Relaxed structures: P42/mnm RuO2(110) on Pm-3m MgAu(110)

3 cells of RuO2(110) on 4 of MgAu(110), with [1-10] along [001]; the film is strained by +3.0% and −1.4% in the plane and +0.5% along its normal. The learned potential PET-MAD placed the film on the substrate, for up to three pairs of terminations. DFT then relaxed up to 6 Å on each side of the interface, with the rest of the substrate held and the rest of the film rigid, and the same atoms of each slab alone.

The interface (20 Au, 20 Mg, 48 O and 24 Ru atoms), relaxed in r2SCAN+rVV10:
112
Lattice="6.5066 0 0 0 9.2018 0 0 0 35.84" pbc="T T F"
Mg -0.001 0 6.546
Mg 3.253 0 6.546
Mg -0.001 4.601 6.546
Mg 3.253 4.601 6.546
Au 1.627 2.298 6.71
Au 4.88 2.298 6.71
Au 1.627 6.899 6.71
Au 4.88 6.899 6.71
Au 1.623 -0.001 8.902
Au 4.877 -0.001 8.902
Mg 3.252 2.301 8.905
Mg 6.505 2.301 8.905
Au 1.623 4.6 8.902
Au 4.877 4.6 8.902
Mg 3.252 6.902 8.905
Mg 6.505 6.902 8.905
Mg 0 0 11.198
Mg 3.253 0 11.198
Au 1.627 2.3 11.198
Au 4.88 2.3 11.198
Mg 0 4.601 11.198
Mg 3.253 4.601 11.198
Au 1.627 6.901 11.198
Au 4.88 6.901 11.198
Mg 3.311 2.292 13.408
Mg 6.447 2.296 13.382
Mg 3.333 6.895 13.444
Mg 6.431 6.891 13.444
Au 1.632 4.599 13.587
Au 1.628 9.184 13.585
Au 4.877 4.631 13.947
Au 4.882 9.153 13.945
Au 1.597 2.287 15.346
Au 1.63 6.888 15.363
Au 4.913 2.286 15.695
Au 4.894 6.888 15.909
Mg 0.002 0.073 16.445
Mg 3.294 0.1 16.446
Mg 0.002 4.498 16.445
Mg 3.293 4.471 16.447
O 1.655 5.306 17.236
O 1.656 8.464 17.234
O 1.678 2.283 17.504
O 3.649 0.664 18.419
O 6.171 0.667 18.414
O 3.649 3.903 18.42
O 6.171 3.9 18.414
Ru 4.91 2.284 18.489
Ru 4.908 5.556 18.562
Ru 4.908 8.212 18.561
Ru 1.655 0.748 18.716
Ru 1.655 3.818 18.716
Ru 1.655 6.884 18.69
O 3.497 6.884 18.677
O 6.319 6.885 18.675
O 1.655 2.283 19.909
O 1.655 5.345 19.899
O 1.655 8.423 19.9
O 4.91 2.283 20.462
O 4.911 5.341 20.555
O 4.911 8.426 20.555
Ru 4.912 0.758 21.742
Ru 4.912 3.807 21.741
O 0.377 0.749 21.783
O 2.939 0.749 21.784
Ru 1.658 2.283 21.812
O 0.377 3.817 21.783
O 2.939 3.817 21.784
Ru 1.658 5.352 21.814
O 0.376 6.884 21.798
O 2.939 6.884 21.799
Ru 4.912 6.883 21.783
Ru 1.658 8.416 21.814
O 4.911 2.282 23.026
O 4.911 5.349 23.026
O 4.911 8.417 23.026
O 1.653 2.284 23.72
O 1.653 5.351 23.72
O 1.653 8.418 23.72
Ru 1.653 0.749 24.948
Ru 1.653 3.817 24.948
Ru 1.653 6.884 24.948
O 3.639 0.752 24.961
O 6.174 0.752 24.964
Ru 4.906 2.285 24.98
O 3.639 3.819 24.961
O 6.174 3.819 24.964
Ru 4.906 5.352 24.98
O 3.639 6.886 24.961
O 6.174 6.886 24.964
Ru 4.906 8.419 24.98
O 1.656 2.282 26.176
O 1.656 5.349 26.176
O 1.656 8.416 26.176
O 4.904 2.281 26.923
O 4.904 5.349 26.923
O 4.904 8.416 26.923
Ru 1.65 2.279 28.038
Ru 1.65 5.346 28.038
Ru 1.65 8.413 28.038
O 0.404 0.745 28.193
O 2.896 0.748 28.197
Ru 4.903 0.748 28.22
O 0.404 3.812 28.193
O 2.896 3.815 28.197
Ru 4.903 3.816 28.22
O 0.404 6.88 28.193
O 2.896 6.882 28.197
Ru 4.903 6.883 28.22
O 4.904 2.282 29.318
O 4.904 5.349 29.318
O 4.904 8.416 29.318

The strained slab of P42/mnm RuO2(110) alone (48 O and 24 Ru atoms), relaxed in r2SCAN+rVV10:
72
Lattice="6.5066 0 0 0 9.2018 0 0 0 25.6" pbc="T T F"
O 1.661 2.28 6.867
O 1.661 5.347 6.866
O 1.661 8.414 6.866
Ru 1.661 0.746 7.952
O 3.668 0.746 8.005
O 6.161 0.746 8.006
Ru 1.662 3.813 7.952
O 3.669 3.813 8.005
O 6.161 3.813 8.006
Ru 1.662 6.881 7.952
O 3.668 6.88 8.005
O 6.161 6.881 8.006
Ru 4.915 2.28 8.156
Ru 4.915 5.347 8.156
Ru 4.915 8.414 8.156
O 1.662 2.28 9.28
O 1.662 5.347 9.28
O 1.662 8.414 9.28
O 4.915 2.28 10.005
O 4.915 5.347 10.005
O 4.915 8.414 10.005
O 0.386 0.746 11.21
O 2.937 0.746 11.213
Ru 4.915 0.746 11.233
Ru 1.661 2.28 11.193
O 0.386 3.814 11.21
O 2.937 3.814 11.212
Ru 4.915 3.813 11.233
Ru 1.661 5.347 11.193
O 0.386 6.881 11.21
O 2.937 6.881 11.212
Ru 4.915 6.88 11.233
Ru 1.661 8.415 11.193
O 4.916 2.28 12.453
O 4.916 5.347 12.453
O 4.916 8.414 12.453
O 1.658 2.281 13.147
O 1.658 5.348 13.147
O 1.658 8.416 13.147
Ru 1.658 0.747 14.375
O 3.643 0.749 14.388
O 6.178 0.749 14.391
Ru 4.91 2.282 14.407
Ru 1.658 3.814 14.375
O 3.643 3.816 14.388
O 6.178 3.817 14.391
Ru 4.91 5.349 14.407
Ru 1.658 6.881 14.375
O 3.643 6.883 14.388
O 6.178 6.884 14.391
Ru 4.91 8.417 14.407
O 1.66 2.279 15.603
O 1.66 5.347 15.603
O 1.66 8.414 15.603
O 4.908 2.279 16.35
O 4.908 5.346 16.35
O 4.908 8.413 16.35
Ru 1.654 2.276 17.465
Ru 1.654 5.343 17.465
Ru 1.654 8.411 17.465
O 0.409 0.743 17.62
O 2.901 0.745 17.624
Ru 4.907 0.746 17.647
O 0.409 3.81 17.62
O 2.901 3.812 17.624
Ru 4.907 3.813 17.647
O 0.409 6.877 17.62
O 2.901 6.88 17.624
Ru 4.907 6.88 17.647
O 4.908 2.279 18.745
O 4.908 5.347 18.745
O 4.908 8.414 18.745
